Relaxed structures: Ti3Ir2Si3

In Ti3Ir2Si3, one Ir atom in 12 was replaced by Cu, Ru or Ag. All runs used one cell of 48 atoms, in which the atoms and the lattice relaxed.

Ti3Ir2Si3 (Cmcm), relaxed in r2SCAN:
{"group": "Cmcm", "cell": {"a": 3.816, "b": 10.033, "c": 12.384}, "sites": [["Ir", "8f", 0, 0.2751, 0.5869], ["Si", "4c", 0, 0.1431, 0.75], ["Si", "8f", 0, 0.1002, 0.0455], ["Ti", "4c", 0, 0.1477, 0.25], ["Ti", "8f", 0, 0.433, 0.1159]]}

Ti3Ir2Si3 (Cmcm), relaxed in PBEsol:
{"group": "Cmcm", "cell": {"a": 3.809, "b": 9.974, "c": 12.319}, "sites": [["Ir", "8f", 0, 0.2747, 0.5867], ["Si", "4c", 0, 0.1405, 0.75], ["Si", "8f", 0, 0.0997, 0.0466], ["Ti", "4c", 0, 0.1505, 0.25], ["Ti", "8f", 0, 0.433, 0.1156]]}

Ti3Ir2Si3 (Cmcm), relaxed in r2SCAN+D3(BJ):
{"group": "Cmcm", "cell": {"a": 3.797, "b": 9.977, "c": 12.321}, "sites": [["Ir", "8f", 0, 0.2748, 0.5872], ["Si", "4c", 0, 0.1417, 0.75], ["Si", "8f", 0, 0.0999, 0.0457], ["Ti", "4c", 0, 0.1479, 0.25], ["Ti", "8f", 0, 0.4333, 0.1159]]}

Cu substituting for Ir in Ti3Ir2Si3 (Cmcm), 1 in 12, relaxed in r2SCAN:
48
Lattice="5.7083 5.009 0.0015 -5.7083 5.009 0.0015 0 0.0037 12.3894" pbc="T T T"
Si 0.005 1.01 0.565
Si -1.908 6.019 0.566
Si 1.903 6.03 0.564
Ir -1.898 2.258 1.071
Ir 1.903 2.27 1.082
Ir -0.004 7.267 1.072
Ti 0.002 4.346 1.431
Ti 3.804 4.346 1.431
Ti -3.806 4.339 1.457
Ti 0.018 1.456 3.107
Si -1.895 3.567 3.093
Si 1.903 3.586 3.104
Ti -1.921 6.465 3.108
Ti 1.903 6.492 3.111
Si -0.007 8.576 3.095
Ti -3.806 4.355 4.716
Ti -0.012 4.342 4.76
Ti 3.818 4.342 4.76
Ir -1.908 2.239 5.114
Ir 1.903 2.244 5.117
Ir 0.005 7.248 5.116
Si 0.001 0.997 5.646
Si -1.904 6.006 5.648
Si 1.903 6.022 5.656
Si -1.953 3.985 6.748
Si 0.05 8.994 6.75
Si 1.903 4.004 6.753
Ir -0.022 2.767 7.272
Ir -1.881 7.776 7.274
Cu 1.903 7.757 7.316
Ti -3.806 5.65 7.63
Ti 0.015 5.687 7.644
Ti 3.79 5.687 7.644
Si 0.009 1.433 9.287
Ti -1.839 3.547 9.308
Ti 1.903 3.553 9.29
Si -1.912 6.441 9.288
Si 1.903 6.438 9.295
Ti -0.064 8.556 9.309
Ti -3.806 5.683 10.945
Ti -0.006 5.68 10.944
Ti 3.811 5.68 10.944
Ir 0.004 2.765 11.306
Ir -1.907 7.774 11.307
Ir 1.903 7.778 11.289
Si -1.904 4.016 11.828
Si 1.903 4.019 11.828
Si 0.001 9.025 11.829

Cu substituting for Ir in Ti3Ir2Si3 (Cmcm), 1 in 12, relaxed in PBEsol:
48
Lattice="5.6991 4.9779 0.0012 -5.6991 4.9779 0.0012 0 0.0029 12.3252" pbc="T T T"
Si 0.005 1 0.577
Si -1.905 5.978 0.578
Si 1.9 5.988 0.574
Ir -1.896 2.249 1.062
Ir 1.9 2.259 1.071
Ir -0.004 7.227 1.063
Ti -3.799 4.312 1.441
Ti 0.003 4.319 1.419
Ti 3.796 4.319 1.419
Ti 0.012 1.477 3.093
Si -1.893 3.572 3.075
Si 1.9 3.586 3.087
Ti -1.911 6.455 3.094
Ti 1.9 6.472 3.094
Si -0.006 8.55 3.076
Ti -3.799 4.328 4.694
Ti -0.01 4.315 4.738
Ti 3.809 4.315 4.738
Ir -1.902 2.228 5.086
Ir 1.9 2.235 5.093
Ir 0.002 7.206 5.087
Si 0.002 0.982 5.606
Si -1.902 5.96 5.607
Si 1.9 5.986 5.619
Si -1.956 3.959 6.727
Si 1.9 3.985 6.732
Si 0.056 8.937 6.728
Ir -0.022 2.747 7.231
Ir -1.877 7.725 7.232
Cu 1.9 7.702 7.287
Ti -3.799 5.622 7.586
Ti 0.009 5.648 7.597
Ti 3.79 5.648 7.597
Si 0.008 1.398 9.238
Ti 1.9 3.497 9.242
Si -1.908 6.376 9.239
Si 1.9 6.37 9.247
Ti -1.838 3.5 9.258
Ti -0.061 8.478 9.259
Ti -3.799 5.649 10.893
Ti -0.006 5.647 10.892
Ti 3.805 5.647 10.892
Ir 0.004 2.743 11.25
Ir 1.9 7.726 11.233
Ir -1.903 7.721 11.251
Si -1.901 3.996 11.752
Si 1.9 3.999 11.751
Si 0.001 8.974 11.753

Ru substituting for Ir in Ti3Ir2Si3 (Cmcm), 1 in 12, relaxed in r2SCAN:
48
Lattice="5.7242 5.0141 0.0008 -5.7242 5.0141 0.0008 0 0.002 12.3909" pbc="T T T"
Si 0 1.003 0.561
Si -1.908 6.017 0.562
Si 1.908 6.018 0.571
Ir -1.907 2.255 1.078
Ir 1.908 2.255 1.082
Ir -0.001 7.27 1.079
Ti -3.816 4.341 1.438
Ti -0.002 4.34 1.437
Ti 3.818 4.34 1.437
Ti 0.009 1.48 3.094
Si -1.908 3.578 3.1
Si 1.908 3.585 3.101
Ti -1.917 6.494 3.095
Ti 1.908 6.507 3.104
Si 0 8.592 3.101
Ti -3.816 4.342 4.765
Ti -0.003 4.34 4.765
Ti 3.819 4.34 4.765
Ir -1.91 2.257 5.12
Ir 1.908 2.254 5.117
Ir 0.002 7.272 5.121
Si -0.004 1.009 5.632
Si -1.904 6.023 5.632
Si 1.908 6.025 5.637
Si -1.919 4.004 6.766
Si 1.908 4.003 6.759
Si 0.011 9.018 6.767
Ir -0.001 2.76 7.273
Ir -1.907 7.774 7.274
Ru 1.908 7.771 7.252
Ti -3.816 5.69 7.629
Ti 0.017 5.702 7.623
Ti 3.8 5.702 7.623
Si -0.007 1.44 9.293
Ti -1.937 3.522 9.29
Ti 1.908 3.529 9.296
Si -1.902 6.454 9.294
Si 1.908 6.461 9.283
Ti 0.029 8.537 9.291
Ti -3.816 5.69 10.958
Ti 0.005 5.69 10.96
Ti 3.811 5.69 10.96
Ir 0.001 2.76 11.314
Ir -1.909 7.774 11.315
Ir 1.908 7.772 11.32
Si -1.907 4.01 11.826
Si 1.908 4.01 11.831
Si -0.001 9.024 11.827

Ru substituting for Ir in Ti3Ir2Si3 (Cmcm), 1 in 12, relaxed in PBEsol:
48
Lattice="5.7125 4.986 0.0005 -5.7125 4.986 0.0005 0 0.0013 12.3239" pbc="T T T"
Si 0 0.993 0.572
Si -1.904 5.979 0.572
Si 1.904 5.978 0.582
Ir -1.903 2.246 1.07
Ir 1.904 2.245 1.074
Ir -0.001 7.232 1.071
Ti -3.808 4.317 1.426
Ti -0.002 4.316 1.425
Ti 3.811 4.316 1.425
Ti 0.009 1.499 3.078
Si -1.904 3.583 3.083
Si 1.904 3.59 3.084
Ti -1.913 6.485 3.078
Ti 1.904 6.495 3.088
Si 0 8.569 3.083
Ti -3.808 4.318 4.741
Ti -0.003 4.316 4.743
Ti 3.811 4.316 4.743
Ir -1.907 2.248 5.094
Ir 1.904 2.243 5.091
Ir 0.003 7.234 5.095
Si -0.005 0.998 5.588
Si -1.899 5.984 5.589
Si 1.904 5.985 5.595
Si -1.917 3.987 6.742
Si 1.904 3.985 6.735
Si 0.012 8.973 6.742
Ir -0.002 2.741 7.232
Ir -1.902 7.727 7.232
Ru 1.904 7.725 7.212
Ti -3.808 5.657 7.583
Ti 0.015 5.668 7.577
Ti 3.794 5.668 7.577
Si -0.007 1.405 9.242
Ti -1.934 3.477 9.239
Ti 1.904 3.482 9.245
Si -1.898 6.391 9.243
Si 1.904 6.401 9.231
Ti 0.03 8.463 9.24
Ti -3.808 5.657 10.903
Ti 0.006 5.657 10.904
Ti 3.802 5.657 10.904
Ir 0 2.74 11.255
Ir -1.905 7.726 11.255
Ir 1.904 7.724 11.262
Si -1.903 3.992 11.748
Si -0.001 8.978 11.749
Si 1.904 3.992 11.754

Ag substituting for Ir in Ti3Ir2Si3 (Cmcm), 1 in 12, relaxed in r2SCAN:
48
Lattice="5.7189 5.0305 -0.0066 -5.7189 5.0305 -0.0066 0 -0.0163 12.4112" pbc="T T T"
Si 0.008 1.009 0.56
Si -1.914 6.039 0.554
Si 1.906 6.05 0.558
Ir -1.9 2.261 1.067
Ir 1.906 2.272 1.075
Ir -0.007 7.292 1.061
Ti -0.002 4.36 1.424
Ti 3.814 4.36 1.424
Ti -3.813 4.355 1.457
Ti 0.023 1.464 3.095
Si -1.901 3.574 3.088
Si 1.906 3.597 3.091
Ti -1.93 6.495 3.089
Ti 1.906 6.524 3.095
Si -0.005 8.604 3.082
Ti -3.813 4.394 4.707
Ti -0.009 4.354 4.747
Ti 3.821 4.354 4.747
Ir -1.921 2.255 5.112
Ir 1.906 2.257 5.111
Ir 0.015 7.285 5.106
Si -0.01 1.023 5.633
Si 1.906 5.999 5.606
Si -1.897 6.053 5.626
Si -1.887 4.049 6.717
Si -0.02 9.08 6.711
Si 1.906 4.008 6.76
Ir -0.017 2.761 7.293
Ir -1.889 7.791 7.286
Ag 1.906 7.802 7.38
Ti -3.813 5.712 7.618
Ti 0.002 5.67 7.662
Ti 3.811 5.67 7.662
Si 0.012 1.414 9.308
Ti 1.906 3.537 9.307
Ti -1.781 3.564 9.325
Si -1.918 6.445 9.301
Ti -0.125 8.595 9.319
Si 1.906 6.352 9.383
Ti -3.813 5.679 10.955
Ti -0.032 5.673 10.976
Ti 3.845 5.673 10.976
Ir 0.002 2.757 11.327
Ir -1.908 7.787 11.32
Ir 1.906 7.779 11.315
Si -1.917 4.002 11.848
Si 1.906 4.009 11.849
Si 0.011 9.033 11.841

Ag substituting for Ir in Ti3Ir2Si3 (Cmcm), 1 in 12, relaxed in PBEsol:
48
Lattice="5.7104 4.9987 -0.0065 -5.7104 4.9987 -0.0065 0 -0.0161 12.3432" pbc="T T T"
Si 0.008 0.997 0.573
Si -1.911 5.996 0.566
Si 1.903 6.008 0.565
Ir -1.898 2.25 1.059
Ir 1.903 2.26 1.065
Ir -0.006 7.249 1.053
Ti -3.807 4.328 1.441
Ti 0.001 4.333 1.412
Ti 3.806 4.333 1.412
Ti 0.017 1.487 3.081
Si -1.9 3.579 3.071
Si 1.903 3.598 3.075
Ti -1.921 6.486 3.075
Ti 1.903 6.505 3.077
Si -0.004 8.577 3.064
Ti -0.01 4.325 4.728
Ti 3.817 4.325 4.728
Ti -3.807 4.366 4.685
Ir -1.918 2.244 5.086
Ir 1.903 2.249 5.087
Ir 0.014 7.242 5.079
Si -0.008 1.01 5.59
Si -1.895 6.008 5.583
Si 1.903 5.959 5.564
Si -1.891 4.023 6.698
Si 1.903 3.989 6.74
Si -0.012 9.022 6.691
Ir -0.017 2.741 7.249
Ir -1.887 7.74 7.242
Ag 1.903 7.743 7.338
Ti -0.003 5.633 7.614
Ti 3.81 5.633 7.614
Ti -3.807 5.682 7.573
Si -1.915 6.38 9.25
Si 0.012 1.381 9.257
Ti -1.779 3.514 9.272
Ti 1.903 3.486 9.256
Si 1.903 6.285 9.327
Ti -0.124 8.513 9.266
Ti -3.807 5.645 10.9
Ti -0.032 5.64 10.917
Ti 3.839 5.64 10.917
Ir 0.002 2.735 11.269
Ir -1.906 7.734 11.262
Ir 1.903 7.725 11.251
Si -1.914 3.982 11.769
Si 1.903 3.99 11.768
Si 0.011 8.98 11.763

Ag substituting for Ir in Ti3Ir2Si3 (Cmcm), 1 in 12, relaxed in r2SCAN+D3(BJ):
48
Lattice="5.6897 5.0019 -0.0058 -5.6897 5.0019 -0.0058 0 -0.0143 12.3454" pbc="T T T"
Si 0.008 1 0.56
Si -1.905 6.002 0.554
Si 1.897 6.013 0.557
Ir -1.89 2.25 1.065
Ir 1.897 2.261 1.073
Ir -0.006 7.252 1.059
Ti -3.793 4.334 1.448
Ti -0.001 4.339 1.417
Ti 3.794 4.339 1.417
Ti 0.019 1.46 3.08
Si -1.892 3.568 3.073
Si 1.897 3.588 3.076
Ti -1.915 6.462 3.074
Ti 1.897 6.485 3.079
Si -0.005 8.57 3.067
Ti -0.009 4.333 4.723
Ti 3.802 4.333 4.723
Ti -3.793 4.37 4.685
Ir -1.912 2.245 5.084
Ir 1.897 2.247 5.084
Ir 0.015 7.246 5.078
Si -0.009 1.013 5.6
Si -1.888 6.015 5.595
Si 1.897 5.963 5.575
Si -1.879 4.029 6.688
Si 1.897 3.99 6.729
Si -0.017 9.031 6.682
Ir -1.88 7.746 7.25
Ir -0.017 2.744 7.256
Ag 1.897 7.754 7.342
Ti 0.001 5.638 7.622
Ti 3.792 5.638 7.622
Ti -3.793 5.677 7.582
Si 0.011 1.397 9.259
Ti -1.78 3.542 9.277
Ti 1.897 3.512 9.258
Si 1.897 6.305 9.33
Si -1.907 6.398 9.253
Ti -0.116 8.544 9.271
Ti -3.793 5.645 10.896
Ti -0.031 5.641 10.917
Ti 3.824 5.641 10.917
Ir 1.897 7.735 11.249
Ir 0.002 2.741 11.265
Ir -1.899 7.743 11.259
Si -1.907 3.985 11.783
Si 1.897 3.992 11.783
Si 0.01 8.987 11.778
